Crystal record: MnCo15 (Pm-3m)

This crystal was modelled from MnFe15 (Pm-3m; itself a constructed crystal) by replacing Fe by Co.

Structure relaxed by r2SCAN in the program VASP. Relaxed separately: PBEsol (VASP), the machine-learned potential SevenNet-l3i5 and vdW-DF2 (VASP).

Computing times, on virtual CPUs of a shared Intel Xeon server
Method | k-points | One run
r2SCAN (VASP) | 6×6×6 | not given
PBEsol (VASP) | 6×6×6 | not given
vdW-DF2 (VASP) | 6×6×6 | not given
SevenNet-l3i5 | n/a | 1.2 s on 1 CPU
PBEsol+DMFT (w2dynamics) | 8×8×8 | 15 min on 16 CPUs
One run is the wall time to compute the 16-atom cell from scratch, at fixed geometry with those k-points, plus any analysis of its bands, orbitals and charges, which differs between methods. DMFT's k-points and times are for primitive cells, which can have fewer atoms, and one run covers its bands and all the iterations of its loop.

A machine-learned potential finds that this structure, once disturbed, distorts and gains at least 72 meV per atom. r2SCAN tends to overstate a metal's moments. The formation energy's elemental references include antiferromagnetic fcc Mn. vdW-DF2 is the second nonlocal van der Waals functional, made for molecules. The density of states is a broadened average over interpolated bands, and can be 20% or more from the value at the Fermi level itself. The spins were started parallel, and another order may lie lower.

data_MnCo15
_symmetry_space_group_name_H-M 'Pm-3m'
_symmetry_Int_Tables_number 221
_cell_length_a 5.621
_cell_length_b 5.621
_cell_length_c 5.621
_cell_angle_alpha 90
_cell_angle_beta 90
_cell_angle_gamma 90
loop_
_atom_site_label
_atom_site_fract_x
_atom_site_fract_y
_atom_site_fract_z
Mn1 0 0 0
Co1 0.5 0.5 0.5
Co2 0 0.5 0.5
Co3 0 0 0.5
Co4 0.2524 0.2524 0.2524

Property | Method and value
Formation energy (eV/atom) | r2SCAN gives −0.056, PBEsol gives 0.112, SevenNet-l3i5 gives 0.071, vdW-DF2 gives 0.067
Spin moment per atom (μB) | r2SCAN gives 2.00, PBEsol gives 1.80, vdW-DF2 gives 1.81
Volume per atom (Å³) | r2SCAN gives 11.10, PBEsol gives 10.66, SevenNet-l3i5 gives 11.20, vdW-DF2 gives 11.93
Density of states within 0.4 eV of E_F (states/eV per atom) | r2SCAN gives 0.98, PBEsol gives 1.46, vdW-DF2 gives 1.55

It has no band gap in r2SCAN, and the states at the Fermi level are mainly Co d. Dynamical mean-field theory (PBEsol+DMFT in w2dynamics; U = 7.3 eV and J = 0.88 eV on Co d; U = 6 eV and J = 0.76 eV on Mn d) describes the paramagnet at 600 K. Such results depend on U and J. The paramagnet is a metal whose carriers scatter off the localised d electrons of Mn, so no mass enhancement is given. It has unscreened d moments of up to 3.3 μB.

At 0 K, SevenNet-l3i5 finds it unstable, with imaginary vibration at the zone centre (down to 70i cm⁻¹).